Relaxed point defects in MgZn2BeO4 (I-42m)

Each is one defect in a periodic cell, named by the atoms that it adds and removes. Nearby atoms may have rearranged, and its site needn't be the most stable one. Unless it was free, the lattice is the bulk crystal's, which may come from another functional.

One O vacancy (Be12Mg12O47Zn24), relaxed in r2SCAN:
95
Lattice="-6.5804 -6.5804 -4.2952 6.5804 -6.5804 -4.2952 17.5478 -17.5478 0" pbc="T T T"
Be 15.378 -28.513 -8.563
O 9.985 -23.134 -7.659
O 3.179 -16.334 -7.65
O 11.93 -25.085 -7.646
O 1.262 -14.352 -7.608
O -1.183 -11.908 -7.597
Zn 10.964 -21.928 -6.453
Zn 15.405 -26.374 -6.43
Zn 13.172 -24.141 -6.444
Zn 17.546 -24.149 -6.43
Zn 15.346 -21.949 -6.437
Zn 8.772 -19.726 -6.436
Zn 6.582 -17.538 -6.43
Zn 4.341 -15.308 -6.444
Zn 2.019 -12.93 -6.351
Zn 0.234 -11.147 -6.341
O 14.153 -25.375 -5.271
O 12.204 -22.891 -5.283
O 9.735 -20.961 -5.262
O 14.137 -20.942 -5.279
O 12.182 -18.515 -5.256
O 5.339 -16.558 -5.274
O 9.725 -16.605 -5.265
O 3.347 -14.057 -5.298
O 7.8 -14.135 -5.259
O 5.349 -12.182 -5.267
O -0.889 -9.818 -5.283
O 3.464 -9.698 -5.271
O 18.534 -25.36 -5.243
O 16.581 -22.912 -5.249
O 7.785 -18.529 -5.245
Mg 2.237 -10.921 -4.35
Be 13.175 -21.918 -4.315
Be 17.546 -21.938 -4.29
Mg 10.963 -19.754 -4.288
Mg 15.346 -19.732 -4.295
Mg 19.737 -19.749 -4.275
Be 8.762 -17.562 -4.291
Be 4.379 -17.531 -4.306
Be 13.161 -17.547 -4.3
Mg 10.923 -15.406 -4.289
Mg 2.186 -15.331 -4.33
Mg 6.568 -15.349 -4.299
Be 8.771 -13.162 -4.301
Be 4.357 -13.143 -4.329
Mg -2.17 -10.97 -4.315
Mg 6.575 -10.962 -4.308
Be -4.374 -8.76 -4.287
Be 0.016 -8.805 -4.311
Be 4.415 -8.747 -4.295
Mg -2.201 -6.597 -4.293
Mg 2.203 -6.591 -4.279
Mg -6.541 -6.545 -4.272
Be 12.954 -13.372 -4.099
O 12.204 -20.951 -3.371
O 7.799 -16.577 -3.351
O 5.329 -14.117 -3.369
O 3.386 -12.174 -3.359
O 7.798 -12.189 -3.353
O -0.964 -7.831 -3.355
O -3.4 -5.348 -3.383
O 20.966 -20.972 -3.331
O 16.586 -20.949 -3.348
O 9.74 -18.525 -3.335
O 14.136 -18.501 -3.34
O 12.186 -16.582 -3.332
O 9.741 -14.141 -3.342
O 14.105 -14.136 -3.333
O 12.191 -12.219 -3.331
O 0.988 -9.776 -3.348
O 5.367 -9.734 -3.334
O 3.434 -7.8 -3.32
O 0.972 -5.358 -3.336
Zn 13.157 -19.746 -2.17
Zn 6.563 -13.156 -2.166
Zn 4.389 -10.969 -2.161
Zn 8.766 -10.96 -2.166
Zn 2.194 -8.777 -2.151
Zn 6.607 -8.756 -2.167
Zn -0.012 -6.589 -2.159
Zn 4.406 -6.552 -2.153
Zn -2.204 -4.388 -2.179
Zn 17.546 -19.726 -2.143
Zn 15.373 -17.542 -2.149
Zn 13.161 -15.406 -2.105
Zn 10.924 -13.178 -2.115
Zn 2.191 -4.384 -2.134
O 11.943 -14.387 -0.957
O 9.986 -11.926 -0.961
O 7.544 -9.992 -0.963
O 3.169 -5.614 -0.951
O 1.221 -3.151 -0.95
O 16.356 -18.734 -0.937
O 14.403 -16.337 -0.932
O 5.583 -7.583 -0.921
